Relaxed structures from a DFT study of the etch step (*Si)2(*SiH)SnF + HF(g) → (*Si)(*SiH)SnF2 + *SiH (HF breaking the Sn-Si back bond; Sn in place of the reacting Si atom) on Si(100)-(2×1), with one H on each dimer atom

They can include metastable forms, forms that only their symmetry keeps from distorting, and reference structures, such as a clean host or a free molecule. Many lattices were held, and may come from another functional. Learned potentials proposed many of the starting structures, and made any amorphous part.

A slab (1 F, 23 H, 55 Si and 1 Sn atoms), relaxed in r2SCAN+rVV10 with the first 32 atoms held:
80
Lattice="10.8715 0 0 0 10.8715 0 0 0 25" pbc="T T F"
H 0.806 0.806 6.005
H 6.239 0.804 6
H 1.912 1.912 6.005
H 7.35 1.914 6
H 3.524 3.524 6.005
H 8.957 3.522 6
H 4.63 4.63 6.005
H 10.068 4.632 6
H 0.804 6.239 6
H 6.242 6.242 6.005
H 7.348 7.348 6.005
H 1.914 7.35 6
H 3.522 8.957 6
H 8.959 8.959 6.005
H 4.632 10.068 6
H 10.066 10.066 6.005
Si 0 0 6.928
Si 5.436 0 6.928
Si 2.718 2.718 6.928
Si 8.154 2.718 6.928
Si 0 5.436 6.928
Si 5.436 5.436 6.928
Si 2.718 8.154 6.928
Si 8.154 8.154 6.928
Si 4.077 1.359 8.287
Si 9.513 1.359 8.287
Si 1.359 4.077 8.287
Si 6.795 4.077 8.287
Si 4.077 6.795 8.287
Si 9.513 6.795 8.287
Si 1.359 9.513 8.287
Si 6.795 9.513 8.287
Si 8.129 0.025 9.641
Si 5.453 2.701 9.65
Si 10.856 2.738 9.642
Si 8.171 5.414 9.637
Si 2.697 5.457 9.645
Si 0.027 8.126 9.642
Si 5.416 8.169 9.642
Si 2.74 10.854 9.636
Si 1.37 1.362 10.925
Si 4.07 4.083 10.936
Si 6.792 6.784 10.927
Si 9.514 9.509 10.906
Si 6.792 1.362 11.082
Si 9.507 4.075 11.061
Si 1.364 6.79 11.087
Si 4.078 9.517 11.061
Si 8.158 8.153 12.224
Si 0 10.867 12.22
Si 2.72 2.722 12.262
Si 5.431 5.433 12.263
Si 8.163 2.72 12.472
Si 10.846 5.436 12.465
Si 2.717 8.179 12.467
Si 5.434 10.861 12.471
Si 9.575 1.26 13.707
Si 4.012 1.41 13.733
Si 1.318 3.942 13.709
Si 6.743 4.142 13.736
Si 4.212 6.835 13.712
Si 9.434 6.874 13.719
Si 6.893 9.451 13.71
Si 1.278 9.592 13.717
Si 2.205 0.497 14.948
Si 0.463 2.16 14.95
Si 10.369 8.657 14.94
Si 8.666 10.36 14.934
Si 5.099 3.054 15.009
Si 7.656 5.948 14.95
Si 5.993 7.691 14.952
Sn 3.243 4.909 15.095
H 2.573 0.11 16.34
H 0.086 2.554 16.337
H 5.559 2.593 16.349
H 8.042 5.58 16.343
H 5.598 8.067 16.339
H 10.749 8.279 16.332
H 8.283 10.746 16.323
F 2.725 5.42 16.907

A slab (2 F, 24 H, 55 Si and 1 Sn atoms), relaxed in r2SCAN+rVV10 with the first 32 atoms held:
82
Lattice="10.8715 0 0 0 10.8715 0 0 0 25" pbc="T T F"
H 0.806 0.806 6.005
H 6.239 0.804 6
H 1.912 1.912 6.005
H 7.35 1.914 6
H 3.524 3.524 6.005
H 8.957 3.522 6
H 4.63 4.63 6.005
H 10.068 4.632 6
H 0.804 6.239 6
H 6.242 6.242 6.005
H 7.348 7.348 6.005
H 1.914 7.35 6
H 3.522 8.957 6
H 8.959 8.959 6.005
H 4.632 10.068 6
H 10.066 10.066 6.005
Si 0 0 6.928
Si 5.436 0 6.928
Si 2.718 2.718 6.928
Si 8.154 2.718 6.928
Si 0 5.436 6.928
Si 5.436 5.436 6.928
Si 2.718 8.154 6.928
Si 8.154 8.154 6.928
Si 4.077 1.359 8.287
Si 9.513 1.359 8.287
Si 1.359 4.077 8.287
Si 6.795 4.077 8.287
Si 4.077 6.795 8.287
Si 9.513 6.795 8.287
Si 1.359 9.513 8.287
Si 6.795 9.513 8.287
Si 8.13 0.026 9.64
Si 5.456 2.705 9.648
Si 10.86 2.734 9.637
Si 8.149 5.423 9.63
Si 2.698 5.46 9.646
Si 0.034 8.129 9.639
Si 5.414 8.164 9.648
Si 2.743 10.846 9.647
Si 1.38 1.37 10.933
Si 4.089 4.101 10.935
Si 6.779 6.783 10.948
Si 9.526 9.516 10.898
Si 9.48 4.068 11.02
Si 6.789 1.364 11.079
Si 1.362 6.787 11.089
Si 4.071 9.49 11.082
Si 0.011 -0.001 12.223
Si 8.167 8.163 12.208
Si 2.746 2.744 12.254
Si 5.427 5.429 12.312
Si 10.791 5.437 12.405
Si 8.176 2.718 12.462
Si 2.71 8.146 12.517
Si 5.43 10.86 12.459
Si 1.265 3.943 13.616
Si 9.597 1.275 13.709
Si 4 1.404 13.723
Si 9.426 6.875 13.705
Si 6.916 9.476 13.679
Si 1.275 9.595 13.731
Si 6.78 4.138 13.751
Si 4.23 6.821 13.799
H 2.034 4.906 14.451
Si 10.361 8.655 14.936
Si 8.675 10.376 14.925
Si 2.199 0.51 14.955
Si 0.478 2.196 14.957
Si 5.224 2.913 15.024
Si 7.672 5.967 14.977
Si 6.042 7.746 14.96
Sn 3.892 5.044 15.692
H 2.583 0.135 16.346
H 5.807 2.319 16.259
H 0.092 2.619 16.33
H 5.674 8.203 16.324
H 10.734 8.271 16.327
H 8.275 10.753 16.312
H 8.099 5.608 16.355
F 2.352 4.965 16.867
F 5.155 5.707 17.038

A slab (2 F, 24 H, 55 Si and 1 Sn atoms), relaxed in r2SCAN+rVV10 with the first 32 atoms held:
82
Lattice="10.8715 0 0 0 10.8715 0 0 0 25" pbc="T T F"
H 0.806 0.806 6.005
H 6.239 0.804 6
H 1.912 1.912 6.005
H 7.35 1.914 6
H 3.524 3.524 6.005
H 8.957 3.522 6
H 4.63 4.63 6.005
H 10.068 4.632 6
H 0.804 6.239 6
H 6.242 6.242 6.005
H 7.348 7.348 6.005
H 1.914 7.35 6
H 3.522 8.957 6
H 8.959 8.959 6.005
H 4.632 10.068 6
H 10.066 10.066 6.005
Si 0 0 6.928
Si 5.436 0 6.928
Si 2.718 2.718 6.928
Si 8.154 2.718 6.928
Si 0 5.436 6.928
Si 5.436 5.436 6.928
Si 2.718 8.154 6.928
Si 8.154 8.154 6.928
Si 4.077 1.359 8.287
Si 9.513 1.359 8.287
Si 1.359 4.077 8.287
Si 6.795 4.077 8.287
Si 4.077 6.795 8.287
Si 9.513 6.795 8.287
Si 1.359 9.513 8.287
Si 6.795 9.513 8.287
Si 8.13 0.024 9.643
Si 5.453 2.699 9.649
Si 10.857 2.737 9.643
Si 8.172 5.414 9.633
Si 2.696 5.458 9.645
Si 0.026 8.127 9.642
Si 5.414 8.17 9.643
Si 2.739 10.856 9.636
Si 1.367 1.359 10.929
Si 4.071 4.083 10.933
Si 6.798 6.787 10.92
Si 9.516 9.511 10.91
Si 6.79 1.36 11.083
Si 9.505 4.075 11.06
Si 1.365 6.793 11.086
Si 4.072 9.517 11.062
Si 8.155 8.156 12.224
Si 0.007 10.859 12.232
Si 2.721 2.721 12.262
Si 5.438 5.435 12.25
Si 8.164 2.717 12.471
Si 10.84 5.443 12.46
Si 2.711 8.185 12.471
Si 5.43 10.859 12.472
Si 9.571 1.256 13.707
Si 4.004 1.405 13.739
Si 1.297 3.933 13.701
Si 6.745 4.144 13.729
Si 4.222 6.843 13.689
Si 9.433 6.88 13.719
Si 6.885 9.448 13.712
Si 1.278 9.585 13.743
Si 7.657 5.948 14.946
Si 8.658 10.358 14.933
Si 2.204 0.493 14.966
Si 0.458 2.153 14.952
Si 5.108 3.045 15.007
Sn 3.256 4.901 15.021
Si 5.989 7.684 14.957
Si 10.361 8.657 14.955
H 0.078 2.564 16.334
H 8.044 5.573 16.337
F 2.631 8.069 16.313
H 5.595 8.052 16.344
H 8.27 10.751 16.32
H 2.575 0.131 16.361
H 5.551 2.609 16.36
H 10.702 8.277 16.353
H 2.638 7.17 16.638
F 2.73 5.629 16.82

A slab (2 F, 24 H, 55 Si and 1 Sn atoms), relaxed in r2SCAN+rVV10 with the first 32 atoms held:
82
Lattice="10.8715 0 0 0 10.8715 0 0 0 25" pbc="T T F"
H 0.806 0.806 6.005
H 6.239 0.804 6
H 1.912 1.912 6.005
H 7.35 1.914 6
H 3.524 3.524 6.005
H 8.957 3.522 6
H 4.63 4.63 6.005
H 10.068 4.632 6
H 0.804 6.239 6
H 6.242 6.242 6.005
H 7.348 7.348 6.005
H 1.914 7.35 6
H 3.522 8.957 6
H 8.959 8.959 6.005
H 4.632 10.068 6
H 10.066 10.066 6.005
Si 0 0 6.928
Si 5.436 0 6.928
Si 2.718 2.718 6.928
Si 8.154 2.718 6.928
Si 0 5.436 6.928
Si 5.436 5.436 6.928
Si 2.718 8.154 6.928
Si 8.154 8.154 6.928
Si 4.077 1.359 8.287
Si 9.513 1.359 8.287
Si 1.359 4.077 8.287
Si 6.795 4.077 8.287
Si 4.077 6.795 8.287
Si 9.513 6.795 8.287
Si 1.359 9.513 8.287
Si 6.795 9.513 8.287
Si 8.13 0.024 9.642
Si 5.454 2.701 9.65
Si 10.855 2.74 9.643
Si 8.169 5.415 9.637
Si 2.696 5.458 9.645
Si 0.026 8.128 9.642
Si 5.417 8.168 9.644
Si 2.741 10.852 9.633
Si 1.368 1.356 10.919
Si 4.07 4.082 10.935
Si 6.795 6.786 10.931
Si 9.512 9.507 10.91
Si 6.794 1.364 11.082
Si 9.506 4.079 11.063
Si 1.361 6.789 11.087
Si 4.078 9.518 11.061
Si 8.166 8.146 12.235
Si 10.868 10.869 12.22
Si 2.718 2.715 12.252
Si 5.43 5.433 12.265
Si 8.164 2.724 12.474
Si 10.84 5.442 12.47
Si 2.709 8.185 12.463
Si 5.437 10.861 12.47
Si 9.577 1.267 13.71
Si 4.01 1.407 13.73
Si 1.309 3.932 13.69
Si 6.747 4.15 13.742
Si 4.217 6.855 13.707
Si 9.441 6.874 13.744
Si 6.897 9.454 13.708
Si 1.271 9.594 13.718
Si 2.204 0.497 14.945
Si 8.667 10.368 14.934
Si 0.467 2.164 14.955
Si 5.107 3.046 15.01
Sn 3.248 4.897 15.028
Si 7.66 5.949 14.969
Si 6 7.695 14.954
Si 10.368 8.664 14.955
H 2.577 0.109 16.337
H 0.098 2.558 16.342
F 0.076 5.514 16.335
H 5.592 8.076 16.337
H 8.276 10.757 16.32
H 5.542 2.603 16.364
H 8.022 5.579 16.364
H 10.75 8.323 16.352
H 0.979 5.504 16.651
F 2.52 5.412 16.83

A slab (2 F, 24 H, 55 Si and 1 Sn atoms), relaxed in r2SCAN+rVV10 with the first 32 atoms held:
82
Lattice="10.8715 0 0 0 10.8715 0 0 0 25" pbc="T T F"
H 0.806 0.806 6.005
H 6.239 0.804 6
H 1.912 1.912 6.005
H 7.35 1.914 6
H 3.524 3.524 6.005
H 8.957 3.522 6
H 4.63 4.63 6.005
H 10.068 4.632 6
H 0.804 6.239 6
H 6.242 6.242 6.005
H 7.348 7.348 6.005
H 1.914 7.35 6
H 3.522 8.957 6
H 8.959 8.959 6.005
H 4.632 10.068 6
H 10.066 10.066 6.005
Si 0 0 6.928
Si 5.436 0 6.928
Si 2.718 2.718 6.928
Si 8.154 2.718 6.928
Si 0 5.436 6.928
Si 5.436 5.436 6.928
Si 2.718 8.154 6.928
Si 8.154 8.154 6.928
Si 4.077 1.359 8.287
Si 9.513 1.359 8.287
Si 1.359 4.077 8.287
Si 6.795 4.077 8.287
Si 4.077 6.795 8.287
Si 9.513 6.795 8.287
Si 1.359 9.513 8.287
Si 6.795 9.513 8.287
Si 2.731 0.004 9.631
Si 8.127 0.024 9.64
Si 5.448 2.697 9.648
Si 10.862 2.739 9.649
Si 8.181 5.41 9.648
Si 2.694 5.455 9.646
Si 0.025 8.119 9.639
Si 5.42 8.165 9.636
Si 1.372 1.376 10.95
Si 4.053 4.064 10.936
Si 6.786 6.773 10.931
Si 9.509 9.499 10.898
Si 4.085 9.542 11.021
Si 6.791 1.365 11.078
Si 9.536 4.081 11.085
Si 1.366 6.79 11.089
Si 8.156 8.141 12.223
Si 10.861 10.858 12.208
Si 2.726 2.727 12.316
Si 5.411 5.407 12.253
Si 2.715 8.231 12.406
Si 8.164 2.723 12.462
Si 0.01 5.441 12.521
Si 5.437 10.848 12.459
Si 4.207 6.882 13.617
Si 9.547 1.235 13.681
Si 4.017 1.369 13.75
Si 6.746 4.152 13.724
Si 9.431 6.875 13.732
Si 6.878 9.426 13.707
Si 1.276 9.596 13.704
Si 1.336 3.922 13.808
H 3.253 6.103 14.453
Si 10.37 8.661 14.936
Si 8.649 10.346 14.926
Si 2.188 0.477 14.975
Si 0.408 2.107 14.96
Si 5.242 2.922 15.025
Si 7.642 5.953 14.956
Si 5.955 7.674 14.954
Sn 3.11 4.245 15.713
H 5.844 2.333 16.254
H 10.827 2.472 16.326
H 8.017 5.57 16.347
H 5.531 8.062 16.327
H 10.756 8.288 16.327
H 8.271 10.747 16.312
H 2.549 0.051 16.353
F 3.21 5.787 16.883
F 2.444 2.988 17.063

A slab (2 F, 24 H, 55 Si and 1 Sn atoms), relaxed in r2SCAN+rVV10 with the first 32 atoms held:
82
Lattice="10.8715 0 0 0 10.8715 0 0 0 25" pbc="T T F"
H 0.806 0.806 6.006
H 6.239 0.804 6
H 1.912 1.912 6.006
H 7.35 1.914 6
H 3.524 3.524 6.006
H 8.957 3.522 6
H 4.63 4.63 6.006
H 10.068 4.632 6
H 0.804 6.239 6
H 6.242 6.242 6.006
H 7.348 7.348 6.006
H 1.914 7.35 6
H 3.522 8.957 6
H 8.959 8.959 6.006
H 4.632 10.068 6
H 10.066 10.066 6.006
Si 0 0 6.928
Si 5.436 0 6.928
Si 2.718 2.718 6.928
Si 8.154 2.718 6.928
Si 0 5.436 6.928
Si 5.436 5.436 6.928
Si 2.718 8.154 6.928
Si 8.154 8.154 6.928
Si 4.077 1.359 8.287
Si 9.513 1.359 8.287
Si 1.359 4.077 8.287
Si 6.795 4.077 8.287
Si 4.077 6.795 8.287
Si 9.513 6.795 8.287
Si 1.359 9.513 8.287
Si 6.795 9.513 8.287
Si 8.13 0.026 9.641
Si 5.457 2.706 9.649
Si 10.861 2.733 9.637
Si 8.149 5.423 9.631
Si 2.699 5.46 9.646
Si 0.035 8.129 9.64
Si 5.415 8.164 9.649
Si 2.744 10.844 9.649
Si 1.381 1.368 10.932
Si 4.089 4.1 10.937
Si 6.778 6.781 10.95
Si 9.526 9.515 10.899
Si 9.481 4.068 11.019
Si 6.79 1.364 11.08
Si 1.363 6.788 11.09
Si 4.073 9.488 11.085
Si 8.167 8.162 12.209
Si 0.013 10.869 12.223
Si 2.746 2.742 12.255
Si 5.426 5.427 12.316
Si 10.793 5.436 12.404
Si 8.179 2.717 12.461
Si 2.712 8.144 12.522
Si 5.431 10.86 12.462
Si 1.27 3.947 13.617
Si 9.602 1.276 13.709
Si 4.002 1.406 13.725
Si 6.785 4.136 13.749
Si 9.429 6.875 13.705
Si 6.919 9.477 13.682
Si 1.278 9.595 13.734
Si 4.232 6.818 13.809
H 2.05 4.911 14.44
Si 10.363 8.654 14.937
Si 8.68 10.377 14.927
Si 2.2 0.511 14.959
Si 0.481 2.199 14.958
Si 5.233 2.911 15.025
Si 7.675 5.965 14.976
Si 6.047 7.745 14.962
Sn 3.904 5.039 15.709
H 2.584 0.135 16.349
H 5.821 2.311 16.255
H 0.09 2.618 16.331
H 5.681 8.196 16.329
H 10.735 8.269 16.328
H 8.279 10.754 16.313
H 8.099 5.604 16.355
F 2.35 4.909 16.861
F 5.137 5.71 17.077
